Relaxed structures from a DFT study of OSiO adsorbed on Si-terminated NiSi2(111)

They can include metastable forms and reference structures, such as a clean host or a free molecule. Learned potentials proposed many of the starting structures, and made any amorphous part.

A slab (Ni36O2Si73), relaxed in rev-vdW-DF2 with the first 54 atoms held:
111
Lattice="11.5344 0 0 -5.7672 9.9891 0 0 0 27.5" pbc="T T F"
Si 0 2.22 6
Si 3.845 2.22 6
Si 7.69 2.22 6
Si -1.922 5.55 6
Si 1.922 5.55 6
Si 5.767 5.55 6
Si -3.845 8.879 6
Si 0 8.879 6
Si 3.845 8.879 6
Ni 1.922 1.11 6.785
Ni 5.767 1.11 6.785
Ni 9.612 1.11 6.785
Ni 0 4.44 6.785
Ni 3.845 4.44 6.785
Ni 7.69 4.44 6.785
Ni -1.922 7.769 6.785
Ni 1.922 7.769 6.785
Ni 5.767 7.769 6.785
Si 0 0 7.57
Si 3.845 0 7.57
Si 7.69 0 7.57
Si -1.922 3.33 7.57
Si 1.922 3.33 7.57
Si 5.767 3.33 7.57
Si -3.845 6.659 7.57
Si 0 6.659 7.57
Si 3.845 6.659 7.57
Si 1.922 1.11 9.139
Si 5.767 1.11 9.139
Si 9.612 1.11 9.139
Si 0 4.44 9.139
Si 3.845 4.44 9.139
Si 7.69 4.44 9.139
Si -1.922 7.769 9.139
Si 1.922 7.769 9.139
Si 5.767 7.769 9.139
Ni 0 0 9.924
Ni 3.845 0 9.924
Ni 7.69 0 9.924
Ni -1.922 3.33 9.924
Ni 1.922 3.33 9.924
Ni 5.767 3.33 9.924
Ni -3.845 6.659 9.924
Ni 0 6.659 9.924
Ni 3.845 6.659 9.924
Si 0 2.22 10.709
Si 3.845 2.22 10.709
Si 7.69 2.22 10.709
Si -1.922 5.55 10.709
Si 1.922 5.55 10.709
Si 5.767 5.55 10.709
Si -3.845 8.879 10.709
Si 0 8.879 10.709
Si 3.845 8.879 10.709
Si -1.896 3.307 12.276
Si 1.958 3.309 12.279
Si 5.799 3.311 12.277
Si -3.825 6.642 12.27
Si 0.033 6.644 12.279
Si 3.89 6.646 12.276
Si -5.739 9.956 12.271
Si -1.892 9.969 12.276
Si 1.957 9.968 12.277
Ni 0.028 2.168 13.041
Ni -1.916 5.54 13.04
Ni 1.984 5.546 13.042
Ni 3.88 2.199 13.057
Ni 7.725 2.198 13.061
Ni 5.806 5.523 13.086
Ni -3.815 8.855 13.068
Ni 0.035 8.863 13.056
Ni 3.879 8.862 13.086
Si 0.037 4.418 13.713
Si 1.96 1.087 13.851
Si 5.802 1.088 13.854
Si 9.647 1.091 13.879
Si 3.88 4.412 13.872
Si 7.731 4.413 13.879
Si -1.884 7.749 13.852
Si 1.954 7.749 13.873
Si 5.802 7.745 13.877
Si 0.054 2.182 15.427
Si 3.922 2.174 15.446
Si 7.73 2.178 15.444
Si -1.871 5.517 15.429
Si 2.01 5.534 15.444
Si 0.055 8.871 15.443
Si 5.831 5.508 15.476
Si -3.789 8.848 15.451
Si 3.899 8.857 15.475
Ni 0.081 4.422 15.941
Ni 1.986 1.088 16.155
Ni 5.826 1.078 16.169
Ni 9.674 1.104 16.2
Ni 3.898 4.387 16.186
Ni 7.773 4.395 16.201
Ni -1.853 7.737 16.156
Ni 1.962 7.743 16.185
Ni 5.82 7.732 16.186
Si 1.957 3.295 16.949
Si 5.824 3.298 16.913
Si -3.77 6.629 16.908
Si 0.045 6.609 16.95
Si 3.883 6.616 16.924
Si -5.699 9.97 16.909
Si -1.869 9.955 16.904
Si 1.978 9.958 16.909
Si -1.848 3.307 17.007
Si -0.081 4.331 18.216
O 1.341 3.516 18.54
O -0.073 5.97 18.543

A slab (Ni36O2Si73), relaxed in rev-vdW-DF2 with the first 54 atoms held:
111
Lattice="11.5344 0 0 -5.7672 9.9891 0 0 0 27.5" pbc="T T F"
Si 0 2.22 6
Si 3.845 2.22 6
Si 7.69 2.22 6
Si -1.922 5.55 6
Si 1.922 5.55 6
Si 5.767 5.55 6
Si -3.845 8.879 6
Si 0 8.879 6
Si 3.845 8.879 6
Ni 1.922 1.11 6.785
Ni 5.767 1.11 6.785
Ni 9.612 1.11 6.785
Ni 0 4.44 6.785
Ni 3.845 4.44 6.785
Ni 7.69 4.44 6.785
Ni -1.922 7.769 6.785
Ni 1.922 7.769 6.785
Ni 5.767 7.769 6.785
Si 0 0 7.57
Si 3.845 0 7.57
Si 7.69 0 7.57
Si -1.922 3.33 7.57
Si 1.922 3.33 7.57
Si 5.767 3.33 7.57
Si -3.845 6.659 7.57
Si 0 6.659 7.57
Si 3.845 6.659 7.57
Si 1.922 1.11 9.139
Si 5.767 1.11 9.139
Si 9.612 1.11 9.139
Si 0 4.44 9.139
Si 3.845 4.44 9.139
Si 7.69 4.44 9.139
Si -1.922 7.769 9.139
Si 1.922 7.769 9.139
Si 5.767 7.769 9.139
Ni 0 0 9.924
Ni 3.845 0 9.924
Ni 7.69 0 9.924
Ni -1.922 3.33 9.924
Ni 1.922 3.33 9.924
Ni 5.767 3.33 9.924
Ni -3.845 6.659 9.924
Ni 0 6.659 9.924
Ni 3.845 6.659 9.924
Si 0 2.22 10.709
Si 3.845 2.22 10.709
Si 7.69 2.22 10.709
Si -1.922 5.55 10.709
Si 1.922 5.55 10.709
Si 5.767 5.55 10.709
Si -3.845 8.879 10.709
Si 0 8.879 10.709
Si 3.845 8.879 10.709
Si -1.887 3.306 12.28
Si 1.958 3.306 12.28
Si 5.803 3.312 12.271
Si -3.802 6.64 12.279
Si 0.035 6.632 12.276
Si 3.872 6.64 12.278
Si -5.731 9.971 12.277
Si -1.873 9.967 12.27
Si 1.945 9.967 12.269
Ni -3.784 8.868 13.045
Ni 3.862 8.868 13.043
Ni 0.038 2.193 13.065
Ni 3.894 2.194 13.057
Ni 7.718 2.194 13.056
Ni -1.885 5.525 13.06
Ni 1.96 5.525 13.061
Ni 5.805 5.527 13.057
Ni 0.04 8.841 13.085
Si 3.886 4.415 13.845
Si 7.73 4.416 13.843
Si 5.807 7.76 13.757
Si 1.972 1.09 13.855
Si 5.808 1.074 13.864
Si 9.644 1.09 13.853
Si 0.04 4.415 13.86
Si -1.887 7.734 13.886
Si 1.971 7.734 13.886
Si 3.925 2.181 15.439
Si 7.737 2.18 15.438
Si -3.763 8.861 15.445
Si 3.889 8.861 15.443
Si 0.064 2.169 15.454
Si -1.853 5.5 15.464
Si 1.982 5.5 15.465
Si 5.831 5.533 15.458
Si 0.062 8.803 15.473
Ni 5.83 7.795 15.985
Ni 3.917 4.401 16.133
Ni 7.748 4.4 16.13
Ni 5.832 1.041 16.175
Ni 2.007 1.089 16.163
Ni 9.657 1.089 16.161
Ni 0.065 4.386 16.164
Ni -1.882 7.7 16.203
Ni 2.008 7.701 16.201
Si -1.879 3.303 16.884
Si 2.004 3.303 16.886
Si 5.831 3.287 16.884
Si 0.063 6.609 16.926
Si -5.705 9.94 16.881
Si -1.871 9.928 16.892
Si 1.997 9.928 16.891
Si 4.003 6.624 16.959
Si 7.658 6.623 16.961
O 4.471 6.618 18.569
O 7.18 6.616 18.568
Si 5.826 6.743 19.558
